Relaxed point defects in Sc4C3 (I-43d)

Each is one defect in a periodic cell, named by the atoms that it adds and removes. Nearby atoms may have rearranged, and its site needn't be the most stable one. Unless it was free, the lattice is the bulk crystal's, which may come from another functional.

One interstitial Se atom (C30Sc40Se), relaxed in r2SCAN with the lattice free:
71
Lattice="7.3028 0.0729 -7.3323 0.0201 -7.2548 -7.2379 3.7396 -3.437 -25.5357" pbc="T T T"
Sc 9.537 -9.199 -34.987
C 10.082 -7.004 -34.62
Sc 7.828 -7.194 -33.292
Sc 4.05 -10.524 -32.441
Se 5.762 -8.621 -32.45
Sc 8.867 -4.845 -31.315
C 8.355 -6.992 -31.049
Sc 8.825 -9.196 -30.749
Sc 5.922 -8.602 -30.03
C 3.748 -8.957 -29.713
C 5.569 -6.248 -29.234
C 9.222 -4.349 -29.155
Sc 7.075 -3.751 -28.885
Sc 7.769 -6.67 -28.81
C 7.32 -8.895 -28.198
Sc 5.121 -8.627 -27.477
Sc 5.241 -5.651 -27.079
Sc 9.595 -4.932 -27.004
C 7.408 -5.361 -26.645
Sc 7.71 -7.437 -25.899
Sc 7.144 -3.333 -25.897
C 9.212 -2.647 -25.604
C 5.528 -7.917 -25.458
Sc 3.37 -7.4 -25.123
C 3.723 -5.301 -24.459
Sc 5.905 -5.686 -23.982
Sc 8.859 -4.946 -23.981
C 8.115 -7.026 -23.718
C 6.583 -3.561 -23.646
Sc 5.855 -8.564 -23.347
C 3.681 -8.962 -22.781
Sc 3.376 -6.801 -22.197
Sc 4.071 -3.894 -22.147
C 5.54 -6.229 -21.827
Sc 7.711 -6.804 -21.513
Sc 7.067 -3.878 -21.499
C 2.809 -7.167 -20.046
C 4.702 -3.55 -19.966
Sc 5.253 -5.701 -19.674
C 7.42 -5.322 -19.086
Sc 7.702 -7.521 -18.599
Sc 6.996 -3.171 -18.591
C 5.555 -7.99 -18.252
Sc 3.428 -7.492 -17.873
Sc 4.062 -3.22 -17.825
C 3.701 -5.366 -17.239
Sc 5.879 -5.697 -16.734
C 6.247 -3.488 -16.463
Sc 3.434 -6.808 -14.907
Sc 4.046 -3.862 -14.918
C 5.576 -6.211 -14.553
C 1.918 -4.486 -14.511
Sc 6.995 -3.714 -14.414
C 7.291 -1.634 -13.595
Sc 2.18 -2.059 -13.157
Sc 5.148 -1.351 -13.125
C 2.833 -7.256 -12.758
C 4.686 -3.538 -12.766
Sc 5.234 -5.687 -12.399
Sc 2.266 -5.066 -12.394
Sc 6.951 -3.243 -11.292
C 1.855 -2.633 -11.023
Sc 4.009 -3.191 -10.643
C 3.663 -5.385 -10.13
Sc 1.543 -5.04 -9.544
C 0.894 -7.336 -9.083
Sc 1.611 -1.915 -8.921
Sc 5.898 -1.359 -8.885
C 3.783 -1.563 -8.489
C 1.856 -3.589 -7.795
Sc 2.145 -2.147 -5.859
